Relaxed surfaces of Ga2CdTeSb2 (Imm2)

Miller indices refer to the conventional cell with roughly a = 4.4 Å, b = 13.3 Å, c = 6.3 Å. A slab's termination, or an adsorbate's site, needn't be the most stable one. Unless it was free, the lattice is the bulk crystal's, which may come from another functional.

A (010) slab (2 Cd, 4 Ga, 4 Sb and 2 Te atoms), relaxed in r2SCAN with the first 4 atoms held:
12
Lattice="4.3805 0 0 0 6.3418 0 0 0 25.4036" pbc="T T F"
Ga 0 0.035 11.532
Sb 2.19 4.878 11.551
Te 0 1.434 13.852
Cd 2.19 3.282 13.852
Te 2.19 4.412 7.022
Cd 0 5.971 7.759
Ga 2.19 3.266 9.433
Sb 0 1.752 9.516
Sb 2.19 4.923 16.121
Ga 0 0.067 16.229
Ga 2.19 2.864 17.686
Sb 0 1.582 18.406

A (100) slab (5 Cd, 10 Ga, 10 Sb and 5 Te atoms), relaxed in r2SCAN:
30
Lattice="6.3418 0 0 0 13.3249 0 0 0 23.141" pbc="T T F"
Sb 1.856 2.385 6.927
Sb 1.856 10.94 6.927
Te 1.36 6.662 6.973
Cd 0.512 0 7.577
Ga 0.359 4.326 7.765
Ga 0.359 8.999 7.765
Te 4.514 0 9.292
Ga 3.03 2.282 9.308
Cd 3.132 6.662 9.258
Ga 3.03 11.043 9.308
Sb 4.704 4.357 9.43
Sb 4.704 8.968 9.43
Cd 6.27 0 11.571
Sb 1.598 2.282 11.571
Ga 6.278 4.354 11.571
Te 1.365 6.662 11.571
Ga 6.278 8.971 11.571
Sb 1.598 11.043 11.571
Sb 4.704 4.357 13.711
Sb 4.704 8.968 13.711
Te 4.514 0 13.849
Ga 3.03 2.282 13.833
Ga 3.03 11.043 13.833
Cd 3.132 6.662 13.883
Ga 0.359 4.326 15.376
Ga 0.359 8.999 15.376
Cd 0.512 0 15.564
Sb 1.856 2.385 16.214
Te 1.36 6.662 16.168
Sb 1.856 10.94 16.214

A (132) slab (5 Cd, 10 Ga, 10 Sb and 5 Te atoms), relaxed in r2SCAN with the first 6 atoms held:
30
Lattice="7.6968 0 0 0.1196 10.8148 0 0 0 23.506" pbc="T T F"
Te 6.542 6.354 11.637
Ga 3.864 10.753 11.717
Sb 3.755 2.591 11.788
Cd 6.405 3.498 11.821
Ga 1.431 7.146 11.817
Sb 1.408 9.799 11.869
Sb 6.126 6.419 7.046
Te 1.453 10.03 6.988
Sb 3.698 2.784 7.224
Cd 0.948 7.325 7.784
Ga 3.521 0.253 7.919
Ga 5.98 3.953 7.866
Te 0.078 2.745 9.401
Ga 5.131 7.14 9.4
Cd 0.17 10.667 9.479
Ga 2.673 3.585 9.568
Sb 5.18 9.805 9.593
Sb 2.663 6.231 9.665
Te 5.3 9.897 13.864
Sb 0.089 2.485 14.04
Ga 2.518 3.528 13.964
Sb 2.545 6.173 14.004
Ga 0.221 10.622 14.13
Cd 5.241 7.022 14.176
Cd 3.29 0.082 15.718
Ga 6.249 3.82 15.66
Ga 0.892 7.247 15.736
Te 3.837 2.841 16.216
Sb 1.003 9.772 16.502
Sb 6.384 6.206 16.649

A (011) slab (3 Cd, 6 Ga, 6 Sb and 3 Te atoms), relaxed in r2SCAN with the first 6 atoms held:
18
Lattice="4.3805 0 0 2.1903 7.3786 0 0 0 29.8907" pbc="T T F"
Cd 4.381 2.773 12.916
Sb 4.381 5.537 13.369
Ga 2.19 6.199 14.713
Sb 4.381 1.381 15.347
Ga 2.19 2.007 16.708
Te 2.19 4.704 16.974
Sb 4.381 3.217 7.208
Cd 4.381 0.653 7.987
Ga 2.19 3.453 8.745
Sb 2.19 5.954 9.724
Ga 4.381 6.728 11.032
Te 2.19 2.046 11.173
Cd 4.381 5.519 18.641
Sb 2.19 0.904 19.097
Ga 4.381 1.416 20.509
Sb 4.381 4.042 21.076
Ga 2.19 5.259 21.842
Te 4.381 0.204 22.82
